Relaxed surfaces of LaFe3B4O12 (R32)

Miller indices refer to the conventional cell with roughly a = 9.6 Å, c = 7.7 Å. A slab's termination, or an adsorbate's site, needn't be the most stable one. Unless it was free, the lattice is the bulk crystal's, which may come from another functional.

A (01-12) slab with OH added as an adsorbate (B24Fe18HLa6O73, net moment 1 μB), relaxed in r2SCAN+U with the first 32 atoms held:
122
Lattice="9.6424 0 0 0 12.2566 0 0 0 26.7354" pbc="T T F"
O 6.729 0.089 6.806
O 6.704 6.215 6.841
B 7.533 1.22 7.006
B 7.514 7.344 7.031
O 6.826 2.452 7.082
O 6.814 8.581 7.1
O 8.853 1.126 7.243
O 8.834 7.244 7.267
Fe 6.991 4.364 7.394
Fe 6.988 10.498 7.38
O 3.81 3.29 8.015
O 3.806 9.427 8.029
O 0.644 3.372 8.362
O 0.628 9.503 8.351
La 4.883 1.346 8.479
La 4.874 7.488 8.51
B 4.269 4.384 8.62
B 4.255 10.535 8.613
Fe 0.314 1.532 8.694
B 0.047 4.513 8.713
O 5.677 4.54 8.747
O 8.268 4.571 8.724
Fe 0.308 7.666 8.706
B 0.037 10.645 8.707
O 5.658 10.735 8.709
O 8.258 10.715 8.717
O 3.583 5.478 9.102
O 0.702 5.653 9.133
O 3.558 11.621 9.1
O 0.697 11.783 9.128
O 6.714 0.699 9.911
O 6.73 6.811 9.912
O 1.972 1.492 10.02
O 1.993 7.634 9.951
O 8.798 1.85 10.196
O 8.799 7.984 10.216
B 7.434 1.798 10.301
Fe 6.958 4.893 10.34
B 7.433 7.932 10.285
Fe 6.981 11.022 10.326
B 2.737 8.691 10.438
B 2.711 2.555 10.509
Fe 2.176 5.624 10.467
Fe 2.177 11.758 10.485
O 4.08 8.502 10.622
O 4.065 2.391 10.662
O 6.732 9.039 10.682
O 6.777 2.899 10.784
O 2.097 9.835 10.828
O 2.048 3.695 10.901
O 8.48 4.971 11.504
O 8.485 11.062 11.514
O 5.466 11.035 11.609
O 5.47 4.889 11.656
O 3.387 5.978 12.043
O 0.859 6.019 12.101
B 4.752 5.986 12.104
B 9.126 6.002 12.133
La 0.269 9.003 12.139
Fe 5.177 9.074 12.11
O 3.405 12.115 12.122
B 4.776 12.116 12.118
La 0.113 2.943 12.151
Fe 5.196 2.926 12.156
O 0.906 11.94 12.201
B 9.176 12.047 12.164
O 5.48 0.933 12.632
O 5.446 7.085 12.583
O 8.561 0.855 12.781
O 8.474 7.001 12.799
O 2.039 2.022 13.389
O 2.078 8.166 13.464
O 6.773 9.081 13.502
O 4.031 9.637 13.536
O 6.727 2.93 13.582
O 4.013 3.403 13.615
Fe 2.18 6.255 13.696
Fe 2.228 0.101 13.756
B 2.673 3.188 13.761
Fe 6.99 0.944 13.91
Fe 6.893 7.076 13.902
B 7.514 10.147 13.924
B 7.368 4.062 14.019
O 8.735 4.024 14.099
O 8.87 10.042 14.058
O 1.87 4.242 14.188
B 2.84 9.105 14.217
O 6.83 11.274 14.3
O 6.642 5.163 14.388
O 1.984 10.341 14.498
O 3.7 6.299 14.836
O 3.635 0.233 15.121
O 0.729 0.061 15.193
O 0.732 6.323 15.217
O 8.289 1.199 15.52
Fe 0.308 4.246 15.543
O 8.245 7.389 15.532
O 5.586 7.649 15.48
O 3.362 8.621 15.546
Fe 0.425 10.384 15.54
O 5.716 1.12 15.558
B 0.053 1.234 15.558
B 4.311 1.325 15.636
B 0.003 7.431 15.556
La 5.006 10.431 15.564
B 4.097 7.378 15.693
O 0.667 2.375 15.867
La 4.815 4.476 15.89
O 0.606 8.613 15.941
O 3.851 2.427 16.223
Fe 6.895 7.539 16.82
Fe 7.035 1.421 16.88
O 8.943 10.781 16.893
O 8.886 4.627 17.026
O 4.063 6.874 17.105
O 6.876 9.509 17.123
O 6.854 3.319 17.177
B 7.556 4.551 17.217
B 7.605 10.705 17.204
O 6.746 5.685 17.352
H 3.189 7.034 17.478
O 6.916 11.861 17.516

A (01-12) slab with OH added as an adsorbate (B24Fe18HLa6O73, net moment 1 μB), relaxed in r2SCAN+U with the first 32 atoms held:
122
Lattice="9.6424 0 0 0 12.2566 0 0 0 26.7354" pbc="T T F"
O 6.729 0.089 6.806
O 6.704 6.215 6.841
B 7.533 1.22 7.006
B 7.514 7.344 7.031
O 6.826 2.452 7.082
O 6.814 8.581 7.1
O 8.853 1.126 7.243
O 8.834 7.244 7.267
Fe 6.991 4.364 7.394
Fe 6.988 10.498 7.38
O 3.81 3.29 8.015
O 3.806 9.427 8.029
O 0.644 3.372 8.362
O 0.628 9.503 8.351
La 4.883 1.346 8.479
La 4.874 7.488 8.51
B 4.269 4.384 8.62
B 4.255 10.535 8.613
Fe 0.314 1.532 8.694
B 0.047 4.513 8.713
O 5.677 4.54 8.747
O 8.268 4.571 8.724
Fe 0.308 7.666 8.706
B 0.037 10.645 8.707
O 5.658 10.735 8.709
O 8.258 10.715 8.717
O 3.583 5.478 9.102
O 0.702 5.653 9.133
O 3.558 11.621 9.1
O 0.697 11.783 9.128
O 6.714 0.699 9.911
O 6.73 6.811 9.912
O 2.004 7.629 9.939
O 1.95 1.493 10.057
O 8.789 1.855 10.182
O 8.804 7.981 10.223
B 7.426 1.804 10.284
Fe 6.965 4.899 10.333
B 7.436 7.932 10.288
Fe 6.977 11.019 10.328
B 2.739 8.687 10.44
B 2.707 2.554 10.518
Fe 2.177 5.63 10.454
Fe 2.179 11.75 10.5
O 4.082 8.505 10.628
O 4.061 2.384 10.656
O 6.762 2.91 10.744
O 6.737 9.039 10.685
O 2.087 9.825 10.834
O 2.06 3.705 10.904
O 8.491 4.977 11.496
O 8.479 11.052 11.527
O 5.467 4.891 11.648
O 5.464 11.043 11.61
O 3.399 5.998 12.043
La 0.115 2.929 12.109
Fe 5.191 2.935 12.139
O 0.875 6.014 12.105
B 4.768 5.994 12.102
B 9.14 6.002 12.132
Fe 5.181 9.082 12.123
O 3.398 12.112 12.14
B 4.765 12.118 12.119
La 0.248 9.025 12.163
O 0.904 11.905 12.224
B 9.178 12.034 12.173
O 5.473 0.947 12.616
O 5.468 7.082 12.583
O 8.566 0.854 12.766
O 8.493 6.999 12.805
O 2.019 2.029 13.395
O 6.767 2.944 13.487
O 2.053 8.196 13.518
O 6.796 9.091 13.519
O 4.059 9.613 13.541
O 3.995 3.417 13.619
Fe 2.219 6.295 13.654
Fe 2.214 0.056 13.817
B 2.661 3.169 13.774
Fe 6.986 0.958 13.873
Fe 6.905 7.077 13.909
B 7.386 4.06 13.983
B 7.519 10.164 13.956
O 8.758 4.018 14.074
O 8.875 10.062 14.117
O 1.865 4.248 14.226
B 2.848 9.148 14.254
O 6.828 11.299 14.31
O 6.651 5.139 14.388
O 2.059 10.373 14.582
O 3.688 6.296 14.845
O 3.7 0.268 15.126
O 0.773 0.242 15.196
O 0.711 6.185 15.231
O 5.743 1.305 15.488
O 8.322 1.323 15.5
B 0.077 1.361 15.517
Fe 0.367 4.308 15.48
O 8.219 7.28 15.523
O 5.6 7.603 15.481
B 4.329 1.39 15.62
B 9.617 7.318 15.626
O 3.394 8.617 15.571
Fe 0.383 10.299 15.633
La 4.985 10.458 15.59
B 4.114 7.373 15.702
O 0.681 2.553 15.859
La 4.832 4.488 15.89
O 0.575 8.427 16.056
O 3.825 2.46 16.238
Fe 7.041 1.419 16.843
Fe 6.901 7.552 16.832
O 8.934 4.66 16.88
O 8.901 10.789 17.047
O 4.089 6.846 17.11
O 6.839 9.5 17.14
O 6.925 3.324 17.18
B 7.59 4.55 17.168
B 7.57 10.715 17.236
O 6.822 5.68 17.385
O 6.784 11.863 17.407
H 3.221 7.014 17.489

A (01-12) slab with OH added as an adsorbate (B24Fe18HLa6O73, net moment 1 μB), relaxed in r2SCAN+U with the first 32 atoms held:
122
Lattice="9.6424 0 0 0 12.2566 0 0 0 26.7354" pbc="T T F"
O 6.729 0.089 6.806
O 6.704 6.215 6.841
B 7.533 1.22 7.006
B 7.514 7.344 7.031
O 6.826 2.452 7.082
O 6.814 8.581 7.1
O 8.853 1.126 7.243
O 8.834 7.244 7.267
Fe 6.991 4.364 7.394
Fe 6.988 10.498 7.38
O 3.81 3.29 8.015
O 3.806 9.427 8.029
O 0.644 3.372 8.362
O 0.628 9.503 8.351
La 4.883 1.346 8.479
La 4.874 7.488 8.51
B 4.269 4.384 8.62
B 4.255 10.535 8.613
Fe 0.314 1.532 8.694
B 0.047 4.513 8.713
O 5.677 4.54 8.747
O 8.268 4.571 8.724
Fe 0.308 7.666 8.706
B 0.037 10.645 8.707
O 5.658 10.735 8.709
O 8.258 10.715 8.717
O 3.583 5.478 9.102
O 0.702 5.653 9.133
O 3.558 11.621 9.1
O 0.697 11.783 9.128
O 6.714 0.699 9.911
O 6.73 6.811 9.912
O 2.018 1.512 9.931
O 2.017 7.626 9.945
O 8.798 1.819 10.187
O 8.807 7.991 10.229
B 7.438 1.788 10.307
Fe 6.981 4.898 10.336
B 7.445 7.928 10.278
Fe 6.97 11.024 10.321
B 2.743 2.564 10.454
Fe 2.185 5.634 10.48
B 2.697 8.701 10.488
Fe 2.157 11.757 10.463
O 4.096 2.387 10.639
O 4.051 8.556 10.686
O 6.737 9.037 10.674
O 6.807 2.894 10.81
O 2.088 3.699 10.864
O 2.005 9.828 10.873
O 8.515 4.964 11.479
O 8.479 11.093 11.526
O 5.497 4.886 11.648
O 5.469 11.024 11.626
O 0.833 0.003 12.05
La 0.15 2.891 12.087
Fe 5.225 2.901 12.128
O 0.916 5.923 12.132
O 3.423 5.958 12.116
B 4.787 5.974 12.12
B 9.187 5.96 12.131
Fe 5.248 9.06 12.129
O 3.387 12.111 12.069
B 4.753 12.102 12.112
B 9.108 12.156 12.118
La 0.114 9.082 12.256
O 5.442 0.923 12.643
O 5.488 7.074 12.598
O 8.427 0.876 12.799
O 8.551 6.972 12.799
O 2.138 8.176 13.301
O 2.032 2.1 13.375
O 6.896 9.066 13.45
O 4.028 3.43 13.563
B 2.73 9.375 13.616
O 4.094 9.555 13.645
Fe 2.153 0.155 13.671
O 6.671 2.908 13.662
Fe 2.199 6.282 13.744
B 2.688 3.235 13.771
Fe 6.972 7.059 13.894
O 1.879 10.426 13.853
Fe 6.902 0.867 13.967
O 8.781 3.924 14.036
B 7.417 4.008 13.99
B 7.433 10.168 14.075
O 1.962 4.29 14.3
O 6.751 5.154 14.334
O 8.802 10.177 14.25
O 6.627 11.208 14.445
O 3.535 0.309 15.04
O 0.667 0.081 15.139
O 0.691 6.318 15.11
O 3.62 6.38 15.124
Fe 0.298 4.226 15.526
O 5.679 7.436 15.451
B 0.018 7.452 15.482
O 8.216 1.147 15.575
O 5.599 1.22 15.573
B 9.626 1.222 15.558
B 4.187 1.386 15.594
O 8.263 7.425 15.55
B 4.271 7.484 15.626
La 4.888 4.358 15.698
O 0.692 8.605 15.732
Fe 0.413 10.459 15.668
O 0.588 2.369 15.865
La 4.68 10.567 15.88
O 3.699 2.482 16.169
O 3.771 8.507 16.318
O 1.97 10.542 16.662
H 2.116 9.589 16.825
Fe 6.936 1.4 16.898
Fe 6.943 7.567 16.852
O 8.827 4.658 16.96
O 8.755 10.729 17.004
O 6.802 3.335 17.158
B 7.505 4.573 17.205
O 6.714 9.455 17.216
B 7.434 10.676 17.253
O 6.701 5.708 17.381
O 6.659 11.823 17.473

A (01-12) slab with OH added as an adsorbate (B24Fe18HLa6O73, net moment 3 μB), relaxed in r2SCAN+U with the first 32 atoms held:
122
Lattice="9.6424 0 0 0 12.2566 0 0 0 26.7354" pbc="T T F"
O 6.729 0.089 6.806
O 6.704 6.215 6.841
B 7.533 1.22 7.006
B 7.514 7.344 7.031
O 6.826 2.452 7.082
O 6.814 8.581 7.1
O 8.853 1.126 7.243
O 8.834 7.244 7.267
Fe 6.991 4.364 7.394
Fe 6.988 10.498 7.38
O 3.81 3.29 8.015
O 3.806 9.427 8.029
O 0.644 3.372 8.362
O 0.628 9.503 8.351
La 4.883 1.346 8.479
La 4.874 7.488 8.51
B 4.269 4.384 8.62
B 4.255 10.535 8.613
Fe 0.314 1.532 8.694
B 0.047 4.513 8.713
O 5.677 4.54 8.747
O 8.268 4.571 8.724
Fe 0.308 7.666 8.706
B 0.037 10.645 8.707
O 5.658 10.735 8.709
O 8.258 10.715 8.717
O 3.583 5.478 9.102
O 0.702 5.653 9.133
O 3.558 11.621 9.1
O 0.697 11.783 9.128
O 6.714 0.699 9.911
O 6.73 6.811 9.912
O 2.016 1.51 9.946
O 2.009 7.63 9.96
O 8.798 1.823 10.18
O 8.797 7.998 10.21
B 7.439 1.787 10.307
Fe 6.978 4.897 10.337
B 7.436 7.932 10.274
Fe 6.961 11.025 10.323
B 2.75 2.561 10.461
Fe 2.188 5.633 10.483
B 2.7 8.701 10.5
Fe 2.159 11.758 10.472
O 4.102 2.379 10.645
O 4.052 8.55 10.691
O 6.73 9.038 10.677
O 6.808 2.894 10.809
O 2.098 3.701 10.86
O 2.015 9.831 10.889
O 8.521 4.956 11.469
O 8.484 11.098 11.497
O 5.499 4.889 11.646
O 5.465 11.021 11.64
La 0.153 2.899 12.08
Fe 5.239 2.893 12.137
O 0.923 5.902 12.134
O 3.426 5.968 12.115
B 4.79 5.978 12.121
B 9.195 5.951 12.122
Fe 5.237 9.061 12.146
O 3.385 12.102 12.097
B 4.753 12.1 12.133
B 9.119 12.147 12.11
O 0.847 12.221 12.066
La 0.095 9.081 12.219
O 5.487 7.076 12.604
O 5.448 0.92 12.656
O 8.436 0.879 12.767
O 8.556 6.973 12.768
O 2.108 8.189 13.32
O 2.054 2.134 13.359
O 6.873 9.059 13.447
O 4.058 3.45 13.566
Fe 2.157 0.208 13.693
O 6.694 2.898 13.665
B 2.697 9.36 13.694
O 4.049 9.584 13.662
B 2.719 3.26 13.771
Fe 2.215 6.285 13.752
Fe 6.995 7.058 13.884
Fe 6.935 0.856 13.968
O 8.805 3.925 14.038
B 7.44 4 13.991
O 1.833 10.41 14.024
B 7.465 10.154 14.051
O 8.825 10.142 14.187
O 2.003 4.311 14.315
O 6.771 5.149 14.323
O 6.67 11.205 14.436
O 3.572 0.336 15.028
O 0.71 0.138 15.07
O 0.732 6.332 15.101
O 3.644 6.421 15.126
O 8.266 1.196 15.518
B 0.039 1.26 15.52
Fe 0.331 4.246 15.527
O 5.729 7.41 15.463
O 8.308 7.424 15.501
B 0.067 7.477 15.467
O 5.647 1.152 15.626
B 4.246 1.39 15.604
B 4.326 7.5 15.64
Fe 0.536 10.448 15.56
La 4.92 4.406 15.71
O 0.729 8.619 15.772
O 0.634 2.402 15.874
La 4.706 10.595 15.876
O 3.779 2.505 16.16
O 3.864 8.531 16.345
O 2.027 10.592 16.641
Fe 7.028 7.577 16.831
O 8.967 10.793 16.815
Fe 7.035 1.428 16.887
O 8.882 4.691 16.972
H 2.084 9.68 16.973
O 6.86 3.357 17.141
O 6.921 9.487 17.126
B 7.632 10.697 17.131
B 7.56 4.596 17.205
O 6.756 5.73 17.387
O 6.92 11.843 17.47

A (01-12) slab with OH added as an adsorbate (B24Fe18HLa6O73, net moment 1 μB), relaxed in r2SCAN+U with the first 32 atoms held:
122
Lattice="9.6424 0 0 0 12.2566 0 0 0 26.7354" pbc="T T F"
O 6.729 0.089 6.806
O 6.704 6.215 6.841
B 7.533 1.22 7.006
B 7.514 7.344 7.031
O 6.826 2.452 7.082
O 6.814 8.581 7.1
O 8.853 1.126 7.243
O 8.834 7.244 7.267
Fe 6.991 4.364 7.394
Fe 6.988 10.498 7.38
O 3.81 3.29 8.015
O 3.806 9.427 8.029
O 0.644 3.372 8.362
O 0.628 9.503 8.351
La 4.883 1.346 8.479
La 4.874 7.488 8.51
B 4.269 4.384 8.62
B 4.255 10.535 8.613
Fe 0.314 1.532 8.694
B 0.047 4.513 8.713
O 5.677 4.54 8.747
O 8.268 4.571 8.724
Fe 0.308 7.666 8.706
B 0.037 10.645 8.707
O 5.658 10.735 8.709
O 8.258 10.715 8.717
O 3.583 5.478 9.102
O 0.702 5.653 9.133
O 3.558 11.621 9.1
O 0.697 11.783 9.128
O 6.714 0.699 9.911
O 6.73 6.811 9.912
O 1.976 1.499 9.99
O 1.986 7.623 9.994
O 8.8 1.832 10.195
O 8.795 7.992 10.207
B 7.436 1.802 10.262
Fe 6.99 4.906 10.328
B 7.429 7.934 10.276
Fe 6.97 11.03 10.328
B 2.72 2.557 10.478
Fe 2.183 5.622 10.496
B 2.709 8.687 10.503
Fe 2.163 11.758 10.486
O 4.072 2.382 10.625
O 6.762 2.92 10.662
O 4.059 8.524 10.678
O 6.735 9.04 10.682
O 2.067 3.695 10.886
O 2.043 9.826 10.894
O 8.512 4.959 11.503
O 8.489 11.097 11.5
O 5.484 4.903 11.615
O 5.471 11.019 11.631
La 0.126 2.886 12.13
Fe 5.253 2.904 12.073
O 3.419 5.969 12.133
B 4.788 5.981 12.117
O 0.889 12.087 12.145
O 3.413 12.111 12.107
B 4.786 12.118 12.118
O 0.92 5.902 12.178
B 9.191 5.956 12.157
La 0.119 9.063 12.157
Fe 5.203 9.076 12.154
B 9.156 12.103 12.161
O 5.498 0.949 12.574
O 5.486 7.075 12.604
O 8.514 0.851 12.828
O 8.55 6.989 12.79
O 2.06 2.091 13.398
O 6.88 2.983 13.352
O 2.082 8.187 13.388
O 4.071 3.426 13.53
O 6.797 9.09 13.459
Fe 2.277 0.168 13.739
O 4.048 9.565 13.651
B 2.738 3.224 13.773
Fe 2.257 6.267 13.794
B 2.718 9.331 13.785
B 7.485 4.072 13.902
Fe 6.964 7.079 13.894
Fe 6.936 0.986 13.969
B 7.388 10.212 13.988
O 8.846 4.021 14.08
O 8.761 10.17 14.096
O 1.903 10.397 14.222
O 6.739 5.145 14.315
O 2.039 4.269 14.367
O 6.646 11.283 14.404
O 3.657 0.185 15.048
O 3.72 6.393 15.13
O 0.672 0.056 15.215
O 0.804 6.3 15.219
O 5.588 1.723 15.292
B 0.089 7.433 15.499
O 8.341 7.36 15.502
O 5.762 7.475 15.493
Fe 0.416 10.415 15.479
O 8.194 1.214 15.599
B 9.589 1.21 15.616
Fe 0.319 4.23 15.588
B 4.342 7.517 15.648
La 4.938 4.248 15.667
O 0.711 8.628 15.746
B 4.292 1.177 15.89
O 0.674 2.315 15.917
La 4.942 10.591 16.044
O 3.442 2.372 16.149
H 2.472 2.199 16.17
O 3.833 8.565 16.293
Fe 6.661 1.279 16.904
Fe 7.066 7.438 16.859
O 9.103 10.643 16.945
O 8.805 4.532 17.003
O 4.804 0.565 17.094
O 6.722 3.279 17.215
B 7.473 4.463 17.243
B 7.75 10.519 17.232
O 7.098 9.29 17.276
O 6.712 5.637 17.38
O 6.994 11.631 17.41

A (01-12) slab with OH added as an adsorbate (B24Fe18HLa6O73, net moment 1 μB), relaxed in r2SCAN+U with the first 32 atoms held:
122
Lattice="9.6424 0 0 0 12.2566 0 0 0 26.7354" pbc="T T F"
O 6.729 0.089 6.806
O 6.704 6.215 6.841
B 7.533 1.22 7.006
B 7.514 7.344 7.031
O 6.826 2.452 7.082
O 6.814 8.581 7.1
O 8.853 1.126 7.243
O 8.834 7.244 7.267
Fe 6.991 4.364 7.394
Fe 6.988 10.498 7.38
O 3.81 3.29 8.015
O 3.806 9.427 8.029
O 0.644 3.372 8.362
O 0.628 9.503 8.351
La 4.883 1.346 8.479
La 4.874 7.488 8.51
B 4.269 4.384 8.62
B 4.255 10.535 8.613
Fe 0.314 1.532 8.694
B 0.047 4.513 8.713
O 5.677 4.54 8.747
O 8.268 4.571 8.724
Fe 0.308 7.666 8.706
B 0.037 10.645 8.707
O 5.658 10.735 8.709
O 8.258 10.715 8.717
O 3.583 5.478 9.102
O 0.702 5.653 9.133
O 3.558 11.621 9.1
O 0.697 11.783 9.128
O 6.714 0.699 9.911
O 6.73 6.811 9.912
O 1.968 1.499 9.998
O 1.999 7.625 9.966
O 8.798 1.84 10.199
O 8.801 7.988 10.218
B 7.434 1.806 10.259
Fe 6.989 4.904 10.323
B 7.436 7.93 10.283
Fe 6.967 11.025 10.323
B 2.715 2.557 10.476
Fe 2.182 5.631 10.487
B 2.709 8.688 10.491
Fe 2.163 11.753 10.495
O 4.066 2.375 10.622
O 6.751 2.92 10.652
O 4.058 8.524 10.676
O 6.739 9.035 10.695
O 2.071 3.7 10.885
O 2.037 9.821 10.887
O 8.511 4.949 11.5
O 8.491 11.087 11.493
O 5.474 4.901 11.604
O 5.461 11.012 11.622
La 0.154 2.883 12.135
Fe 5.237 2.923 12.06
O 0.906 5.948 12.145
O 3.41 5.965 12.127
B 4.777 5.978 12.114
B 9.176 5.962 12.141
Fe 5.209 9.057 12.149
O 0.885 12.092 12.139
O 3.396 12.087 12.138
B 4.763 12.097 12.114
B 9.156 12.09 12.146
La 0.133 9.05 12.195
O 5.475 0.94 12.56
O 5.477 7.064 12.611
O 8.509 0.845 12.809
O 8.525 6.982 12.788
O 6.855 2.946 13.338
O 2.09 2.07 13.393
O 2.103 8.198 13.379
O 4.086 3.428 13.541
O 6.775 9.078 13.497
B 2.744 3.225 13.748
O 4.082 9.547 13.662
Fe 2.216 0.149 13.791
Fe 2.216 6.27 13.772
B 2.733 9.354 13.776
Fe 6.929 0.957 13.869
B 7.457 4.037 13.892
Fe 6.96 7.062 13.907
B 7.382 10.21 13.981
O 8.814 3.98 14.067
O 8.744 10.186 14.092
O 1.942 10.411 14.211
O 2.011 4.267 14.283
O 6.711 5.112 14.294
O 6.633 11.298 14.369
O 0.635 0.153 15.155
O 3.626 0.192 15.183
O 0.743 6.213 15.175
O 3.645 6.39 15.151
O 5.569 1.708 15.261
O 8.285 7.271 15.521
B 0.057 7.365 15.515
O 5.707 7.422 15.496
Fe 0.341 10.386 15.532
B 9.605 1.268 15.619
Fe 0.268 4.275 15.58
O 8.158 1.243 15.651
La 4.914 4.338 15.68
B 4.294 7.499 15.655
O 0.647 8.527 15.767
B 4.254 1.25 15.895
O 0.644 2.391 15.94
La 4.902 10.52 15.952
H 2.439 2.274 16.122
O 3.417 2.427 16.139
O 3.805 8.555 16.305
Fe 6.633 1.217 16.757
Fe 7.021 7.455 16.865
O 8.752 4.552 17.003
O 6.665 3.281 17.143
O 9.023 10.667 17.096
O 4.892 0.795 17.155
B 7.422 4.464 17.221
O 6.976 9.342 17.227
B 7.699 10.556 17.245
O 6.858 11.667 17.337
O 6.646 5.631 17.378

A (01-12) slab with OH added as an adsorbate (B24Fe18HLa6O73, net moment 1 μB), relaxed in r2SCAN+U with the first 32 atoms held:
122
Lattice="9.6424 0 0 0 12.2566 0 0 0 26.7354" pbc="T T F"
O 6.729 0.089 6.806
O 6.704 6.215 6.841
B 7.533 1.22 7.006
B 7.514 7.344 7.031
O 6.826 2.452 7.082
O 6.814 8.581 7.1
O 8.853 1.126 7.243
O 8.834 7.244 7.267
Fe 6.991 4.364 7.394
Fe 6.988 10.498 7.38
O 3.81 3.29 8.015
O 3.806 9.427 8.029
O 0.644 3.372 8.362
O 0.628 9.503 8.351
La 4.883 1.346 8.479
La 4.874 7.488 8.51
B 4.269 4.384 8.62
B 4.255 10.535 8.613
Fe 0.314 1.532 8.694
B 0.047 4.513 8.713
O 5.677 4.54 8.747
O 8.268 4.571 8.724
Fe 0.308 7.666 8.706
B 0.037 10.645 8.707
O 5.658 10.735 8.709
O 8.258 10.715 8.717
O 3.583 5.478 9.102
O 0.702 5.653 9.133
O 3.558 11.621 9.1
O 0.697 11.783 9.128
O 6.714 0.699 9.911
O 6.73 6.811 9.912
O 1.981 1.505 10.003
O 1.995 7.631 9.971
O 8.797 1.835 10.184
O 8.795 7.985 10.198
B 7.436 1.797 10.29
Fe 6.97 4.897 10.338
B 7.433 7.927 10.279
Fe 6.957 11.032 10.324
B 2.732 2.561 10.486
Fe 2.185 5.635 10.491
B 2.722 8.69 10.483
Fe 2.172 11.762 10.494
O 4.083 2.379 10.644
O 4.07 8.508 10.662
O 6.746 9.036 10.697
O 6.783 2.906 10.755
O 2.087 3.71 10.879
O 2.065 9.831 10.876
O 8.514 4.967 11.479
O 8.483 11.089 11.49
O 5.472 4.894 11.636
O 5.454 11.02 11.616
La 0.14 2.917 12.103
Fe 5.227 2.909 12.126
O 0.902 5.972 12.131
O 3.408 5.983 12.139
B 4.776 5.98 12.141
B 9.171 5.979 12.126
La 0.136 9.049 12.133
Fe 5.231 9.036 12.127
O 0.88 12.076 12.142
O 3.39 12.106 12.134
B 4.758 12.104 12.123
B 9.149 12.1 12.134
O 5.465 0.928 12.62
O 5.479 7.061 12.644
O 8.504 0.869 12.77
O 8.514 6.997 12.763
O 2.049 2.13 13.379
O 2.059 8.255 13.388
O 6.766 2.914 13.532
O 6.774 9.049 13.505
O 4.075 3.42 13.597
O 4.074 9.562 13.593
Fe 2.164 0.2 13.769
B 2.725 3.26 13.777
Fe 2.2 6.328 13.772
B 2.726 9.388 13.783
Fe 6.962 0.927 13.918
Fe 6.991 7.058 13.941
B 7.441 4.026 13.962
O 8.805 3.978 14.046
B 7.43 10.157 13.968
O 8.794 10.111 14.077
O 2.018 4.328 14.3
O 6.727 5.133 14.325
O 2.011 10.449 14.311
O 6.712 11.265 14.323
O 0.688 0.154 15.146
O 3.542 0.386 15.149
O 0.718 6.302 15.126
O 3.638 6.498 15.138
O 8.256 1.238 15.535
B 0.034 1.303 15.549
O 5.656 1.253 15.524
Fe 0.324 4.286 15.542
B 0.044 7.432 15.545
O 8.266 7.379 15.484
B 4.253 1.457 15.643
O 5.737 7.379 15.623
Fe 0.314 10.409 15.563
B 4.319 7.572 15.677
La 4.839 10.633 15.732
La 4.887 4.488 15.759
O 0.633 2.444 15.888
O 0.634 8.572 15.922
O 3.834 8.67 16.241
O 3.816 2.553 16.257
Fe 6.98 1.454 16.864
Fe 7.067 7.584 16.941
O 8.842 4.707 16.967
O 6.726 9.523 16.979
O 8.833 10.723 17.049
O 6.83 3.363 17.165
B 7.529 4.599 17.2
B 7.494 10.709 17.183
O 6.677 5.71 17.34
O 6.723 11.851 17.401
H 8.805 8.553 18.016
O 8.28 7.748 18.19
